Relaxed crystal structures

Cs2TiF6 (P-3m1), relaxed in PBE:
{"group": "P-3m1", "cell": {"a": 6.314, "c": 5.207}, "sites": [["Cs", "2d", "1/3", "2/3", 0.2979], ["Ti", "1a", 0, 0, 0], ["F", "6i", 0.1434, 0.8566, 0.7954]]}

CsSrF3 (Pm-3m), relaxed in PBE:
{"group": "Pm-3m", "cell": {"a": 4.826}, "sites": [["Cs", "1a", 0, 0, 0], ["Sr", "1b", 0.5, 0.5, 0.5], ["F", "3c", 0, 0.5, 0.5]]}

CsTaF6 (R-3m), relaxed in PBE:
{"group": "R-3m", "cell": {"a": 8.243, "c": 8.5}, "sites": [["Cs", "3a", 0, 0, 0], ["Ta", "3b", 0, 0, 0.5], ["F", "18h", 0.1092, 0.8908, 0.6326]]}

CsTaF6 (Fm-3m), relaxed in PBE:
{"group": "Fm-3m", "cell": {"a": 9.948}, "sites": [["Cs", "4b", 0.5, 0.5, 0.5], ["Ta", "4a", 0, 0, 0], ["F", "24e", 0.1933, 0, 0]]}

CsBrF6 (R-3m), relaxed in PBE:
{"group": "R-3m", "cell": {"a": 8.269, "c": 8.289}, "sites": [["Cs", "3a", 0, 0, 0], ["Br", "3b", 0, 0, 0.5], ["F", "18h", 0.1074, 0.8926, 0.6347]]}

CsIF6 (Fm-3m), relaxed in PBE:
{"group": "Fm-3m", "cell": {"a": 10.114}, "sites": [["Cs", "4b", 0.5, 0.5, 0.5], ["I", "4a", 0, 0, 0], ["F", "24e", 0.1992, 0, 0]]}

CsGeF5 (Fmm2), relaxed in PBE:
{"group": "Fmm2", "cell": {"a": 9.013, "b": 9.117, "c": 11.784}, "sites": [["Ge", "4a", 0, 0, 0], ["Cs", "4a", 0, 0, 0.403], ["F", "4a", 0, 0, 0.1502], ["F", "8d", 0.1996, 0, 1], ["F", "8c", 0, 0.1684, 0.9253]]}

CsTiF5 (Fmm2), relaxed in PBE:
{"group": "Fmm2", "cell": {"a": 9.097, "b": 9.217, "c": 12.01}, "sites": [["Ti", "4a", 0, 0, 0], ["Cs", "4a", 0, 0, 0.4007], ["F", "4a", 0, 0, 0.1512], ["F", "8d", 0.2044, 0, 0.9991], ["F", "8c", 0, 0.1712, 0.9251]]}

CsGeF5 (C2221), relaxed in PBE:
{"group": "C222_1", "cell": {"a": 6.409, "b": 15.099, "c": 5.542}, "sites": [["Ge", "4b", 0, 0.0927, 0.25], ["Cs", "4b", 0, 0.366, 0.25], ["F", "4a", 0.0084, 0, 0], ["F", "8c", 0.0071, 0.1735, 0.0148], ["F", "8c", 0.2765, 0.0785, 0.26]]}
